Relaxed point defects in CrAlSi (I4mm)

Each is one defect in a periodic cell, named by the atoms that it adds and removes. Nearby atoms may have rearranged, and its site needn't be the most stable one. Unless it was free, the lattice is the bulk crystal's, which may come from another functional.

One Cr vacancy (Al20Cr19Si20, net moment 0.6 μB), relaxed in r2SCAN:
59
Lattice="-3.0551 -9.1654 0 9.1654 -3.0551 0 -3.0551 6.1103 8.1852" pbc="T T T"
Cr 3.136 -9.215 0.034
Cr -0.05 -6.191 0.034
Cr 6.16 -6.029 0.034
Cr 2.974 -3.005 0.034
Cr 0.027 -9.167 0.054
Cr 6.111 -9.138 0.054
Cr 3.055 -6.11 0.07
Cr -0.001 -3.082 0.054
Cr 6.083 -3.054 0.054
Si 4.678 -10.798 1.196
Si -1.633 -7.733 1.196
Si 7.743 -4.488 1.196
Si 1.433 -1.422 1.196
Si 1.565 -7.694 1.279
Si 4.639 -7.6 1.279
Si -1.528 -4.583 1.286
Si 1.472 -4.621 1.279
Si 4.545 -4.527 1.279
Si 4.583 -1.528 1.286
Al 3.123 -9.202 2.73
Al -0.037 -6.178 2.73
Al -3.062 -6.145 2.729
Al 3.055 -6.11 2.682
Al 6.147 -6.043 2.73
Al 6.145 -3.062 2.729
Al 0.007 -3.02 2.729
Al 2.987 -3.018 2.73
Al 3.02 0.007 2.729
Al 0 0 2.886
Cr 1.545 -7.665 4.111
Cr 4.61 -7.62 4.111
Cr -1.528 -4.583 4.131
Cr 1.501 -4.6 4.111
Cr 4.565 -4.556 4.111
Cr 4.583 -1.528 4.131
Cr -1.504 -1.541 4.188
Cr 1.541 -1.504 4.188
Cr -1.541 1.504 4.188
Cr 1.504 1.541 4.188
Si 3.055 -6.11 5.167
Si 0.018 -6.136 5.348
Si 3.03 -3.073 5.348
Si -3.073 -3.03 5.348
Si 6.136 0.018 5.348
Si 0.068 -3.076 5.364
Si -3.076 -0.068 5.364
Si 0 0 5.405
Si 3.076 0.068 5.364
Si -0.068 3.076 5.364
Al 1.615 -4.687 6.832
Al -1.528 -4.583 6.813
Al -4.687 -1.615 6.832
Al -1.491 -1.569 6.832
Al 1.569 -1.491 6.832
Al 4.583 -1.528 6.813
Al -1.569 1.491 6.832
Al 1.491 1.569 6.832
Al 4.687 1.615 6.832
Al -1.615 4.687 6.832

One Al vacancy (Al19Cr20Si20, net moment 2.4 μB), relaxed in r2SCAN:
59
Lattice="-3.0551 -9.1654 0 9.1654 -3.0551 0 -3.0551 6.1103 8.1852" pbc="T T T"
Cr 3.057 -9.163 0.023
Cr 0.029 -9.133 0.017
Cr 6.078 -9.137 0.017
Cr 0.003 -6.113 0.023
Cr 6.108 -6.109 0.023
Cr 0.032 -3.084 0.017
Cr 3.053 -3.058 0.023
Cr 6.082 -3.088 0.017
Cr 0 0 0.097
Cr 3.055 -6.111 0.179
Si 4.588 -10.706 1.237
Si -1.54 -7.644 1.237
Si 1.525 -7.626 1.236
Si 4.571 -7.641 1.236
Si -1.527 -4.583 1.186
Si 1.54 -4.581 1.236
Si 4.585 -4.595 1.236
Si 7.65 -4.578 1.237
Si 1.522 -1.515 1.237
Si 4.583 -1.528 1.186
Al 3.037 -9.171 2.718
Al -3.047 -6.058 2.686
Al -0.005 -6.093 2.718
Al 3.055 -6.111 2.739
Al 6.115 -6.129 2.718
Al -0.008 -3.108 2.686
Al 3.073 -3.051 2.718
Al 6.058 -3.048 2.686
Si 0 0 2.719
Al 3.108 -0.008 2.686
Cr -1.504 -1.493 4.044
Cr 1.493 -1.505 4.044
Cr -1.493 1.504 4.044
Cr 1.505 1.492 4.044
Cr 1.521 -7.645 4.137
Cr 4.59 -7.645 4.137
Cr -1.527 -4.583 4.144
Cr 1.521 -4.576 4.137
Cr 4.59 -4.576 4.137
Cr 4.583 -1.528 4.144
Si -0.036 -6.156 5.349
Si 3.055 -6.111 5.322
Si -3.019 -3.011 5.349
Si -0.007 -3.038 5.322
Si 3.01 -3.019 5.349
Si -3.038 0.007 5.322
Si 3.038 -0.008 5.322
Si 6.155 -0.036 5.349
Si 0.008 3.038 5.322
Al -1.527 -4.583 6.785
Al 1.518 -4.604 6.813
Al -4.604 -1.519 6.813
Al 4.583 -1.528 6.785
Al -1.427 -1.426 6.782
Al 1.426 -1.427 6.782
Al -1.426 1.427 6.782
Al 1.427 1.425 6.782
Al 4.604 1.518 6.813
Al -1.518 4.604 6.813

One Si vacancy (Al20Cr20Si19, net moment 3.6 μB), relaxed in r2SCAN:
59
Lattice="-3.0551 -9.1654 0 9.1654 -3.0551 0 -3.0551 6.1103 8.1852" pbc="T T T"
Cr 0.028 -9.136 0.031
Cr 6.081 -9.138 0.031
Cr 0.029 -3.083 0.031
Cr 6.082 -3.084 0.031
Cr 0 0 0.041
Cr 3.053 -9.159 0.056
Cr 0.006 -6.108 0.056
Cr 6.104 -6.113 0.056
Cr 3.058 -3.061 0.056
Cr 3.055 -6.11 0.215
Si 4.587 -10.703 1.23
Si -1.538 -7.642 1.23
Si -1.528 -4.583 1.225
Si 7.648 -4.578 1.23
Si 1.523 -1.517 1.23
Si 4.583 -1.528 1.225
Si 1.52 -7.64 1.269
Si 4.585 -7.646 1.269
Si 1.525 -4.575 1.269
Si 4.591 -4.58 1.269
Al 3.045 -9.169 2.738
Al -3.045 -6.099 2.713
Al -0.004 -6.101 2.738
Al 6.114 -6.12 2.738
Al -0.01 -3.066 2.713
Al 3.065 -3.051 2.738
Al 6.099 -3.045 2.713
Al 0 0 2.717
Al 3.066 -0.01 2.713
Al 3.055 -6.11 2.768
Cr -1.533 -1.517 4.112
Cr 1.517 -1.533 4.112
Cr -1.517 1.533 4.112
Cr 1.533 1.517 4.112
Cr 1.521 -7.659 4.164
Cr 4.604 -7.645 4.164
Cr -1.528 -4.583 4.162
Cr 1.506 -4.576 4.164
Cr 4.589 -4.561 4.164
Cr 4.583 -1.528 4.162
Si -0.027 -6.155 5.409
Si 3.055 -6.11 5.394
Si -3.028 -3.011 5.409
Si -0.014 -3.027 5.375
Si 3.011 -3.028 5.409
Si -3.027 0.014 5.375
Si 3.027 -0.014 5.375
Si 6.155 -0.027 5.409
Si 0.014 3.027 5.375
Al -1.528 -4.583 6.827
Al 1.5 -4.59 6.837
Al -4.59 -1.5 6.837
Al 4.583 -1.528 6.827
Al -1.429 -1.423 6.824
Al 1.423 -1.429 6.824
Al -1.423 1.429 6.824
Al 1.429 1.423 6.824
Al 4.59 1.5 6.837
Al -1.5 4.59 6.837
